Relaxed structures from a DFT study of an interstitial O2 molecule in amorphous In-Ga-Zn oxide (In:Ga:Zn = 3:1:1)

They can include metastable forms and reference structures, such as a clean host or a free molecule. Learned potentials proposed many of the starting structures, and made any amorphous part.

A periodic cell (Ga14In42O100Zn14, charge -2), relaxed in HSE06:
170
Lattice="12.9117 0 0 0 12.9117 0 0 0 12.9117" pbc="T T T"
O 7.857 2.889 0.045
O 2.423 5.469 0.115
O 12.123 5.756 0.198
O 10.546 2.962 0.269
O 10.158 7.907 0.267
O 2.172 8.312 0.493
In 12.122 1.756 0.589
Zn 8.794 9.356 0.589
O 8.051 12.446 0.723
O 10.942 12.743 0.659
O 8.959 5.632 0.88
O 4.893 8.764 0.909
In 6.079 11.296 0.866
O 3.854 11.5 1.149
O 0.81 0.573 1.244
In 3.688 6.892 1.161
O 12.099 9.569 1.267
In 7.074 1.486 1.405
In 0.776 5.15 1.388
In 4.003 0.835 1.472
In 12.773 11.598 1.468
Ga 7.128 5.986 1.565
O 3.007 2.786 1.72
In 9.26 3.688 1.736
O 5.29 5.616 1.679
In 10.88 6.437 1.702
Zn 0.874 8.618 1.9
O 5.823 0.072 2.247
O 9.314 10.218 2.275
In 9.538 12.439 2.309
O 8.944 1.65 2.547
O 5.749 2.78 2.563
O 0.204 6.918 2.602
O 7.249 7.554 2.634
O 10.867 4.586 2.657
In 4.127 4.181 2.9
O 7.756 4.655 2.873
O 1.124 10.438 2.854
O 6.443 10.559 2.923
Zn 2.998 11.136 2.916
O 2.939 5.952 2.97
In 5.545 8.731 2.952
Zn 10.992 9.606 3.019
In 1.5 2.039 3.112
O 11.388 11.745 3.136
O 2.957 0.239 3.221
O 12.214 1.862 3.164
O 0.836 4.134 3.245
O 10.19 7.427 3.408
O 3.639 9.345 3.414
Zn 8.132 10.246 3.826
Ga 6.639 3.687 3.943
Zn 6.234 12.313 3.99
In 11.834 3.762 4.24
In 1.335 6.073 4.326
O 8.289 12.192 4.252
Zn 9.176 2.058 4.427
In 8.36 7.345 4.395
In 12.13 0.169 4.525
O 3.208 2.832 4.486
O 11.899 8.961 4.608
O 5.237 4.581 4.784
O 7.298 2.279 4.936
Ga 11.338 7.261 4.902
In 0.733 9.958 4.895
O 1.125 0.944 5.015
O 5.614 8.286 5.116
In 3.348 0.825 5.247
O 12.258 5.731 5.191
O 9.964 3.598 5.343
O 1.747 7.93 5.402
In 3.651 8.889 5.434
O 8.279 9.207 5.442
O 5.047 12.583 5.44
O 10.398 0.882 5.483
O 7.605 5.825 5.473
O 2.511 10.704 5.663
Zn 5.736 6.354 5.753
O 12.576 11.492 5.792
O 12.457 2.999 6.235
In 3.541 4.015 6.235
O 10.014 7.286 6.209
In 9.128 12.321 6.159
O 1.709 5.067 6.264
O 3.972 6.205 6.633
Ga 0.773 1.751 6.675
Ga 7.049 2.119 6.714
In 9.086 5.072 6.668
Zn 6.637 9.081 6.858
O 2.586 1.995 7.014
Zn 10.568 2.464 6.987
Ga 9.692 8.961 7.038
O 10.119 10.827 7.053
O 7.64 0.361 7.257
O 5.359 1.739 7.305
In 12.806 4.843 7.34
In 2.172 7.062 7.414
Ga 2.483 10.701 7.524
In 5.42 12.467 7.515
O 7.975 3.403 7.569
O 3.327 9.025 7.619
O 6.062 7.283 7.687
O 10.801 4.405 7.847
In 12.074 11.407 7.79
O 0.271 0.428 7.895
O 0.175 6.856 7.872
O 3.339 12.255 7.923
O 5.916 10.523 7.962
O 4.543 4.166 8.11
O 8.264 9.05 8.214
O 10.13 1.177 8.398
Ga 4.798 6.015 8.435
O 0.907 10.348 8.386
O 8.701 5.776 8.627
O 10.959 8.93 8.596
In 2.172 0.869 8.883
Ga 5.034 2.605 8.925
O 0.5 2.544 8.969
In 7.414 7.377 9.247
In 8.127 0.714 9.342
O 0.589 3.956 9.28
Zn 7.394 4.29 9.286
O 3.315 6.839 9.263
Ga 10.112 4.758 9.534
Zn 4.062 8.709 9.466
In 12.181 7.521 9.607
O 6.029 12.807 9.614
In 11.763 1.21 9.741
O 6.104 5.694 9.816
O 11.797 11.816 9.82
O 3.755 1.766 9.884
O 6.661 2.524 9.88
In 9.6 9.786 9.914
In 6.402 10.758 10.069
O 8.414 11.529 10.194
O 5.849 8.754 10.37
O 11.017 3.281 10.507
O 10.908 6.093 10.533
In 0.748 10.704 10.479
O 2.09 12.452 10.508
O 0.692 6.324 10.635
O 8.672 8.062 10.731
O 2.612 9.316 10.779
O 8.736 4.444 10.891
In 4.423 0.224 11.141
O 9.246 1.155 11.056
O 12.491 9.006 11.095
In 12.538 4.64 11.333
In 2.322 7.186 11.375
O 12.728 1.011 11.59
Ga 9.439 2.891 11.717
Zn 5.412 5.56 11.653
O 4.964 11.185 11.682
Zn 6.223 2.724 11.831
O 4.658 3.834 11.836
In 9.101 6.429 11.887
O 4.327 7.126 11.957
O 10.075 10.295 11.986
In 9.485 12.283 12.076
Ga 1.368 0.192 12.19
Ga 5.956 8.298 12.276
O 2.939 1.143 12.492
Ga 11.416 9.116 12.544
In 2.81 3.352 12.586
O 6.919 6.688 12.589
O 1.131 11.235 12.604
O 5.582 1.068 12.73
O 7.109 9.756 12.742
In 3.171 10.088 12.691
O 0.674 3.411 12.814
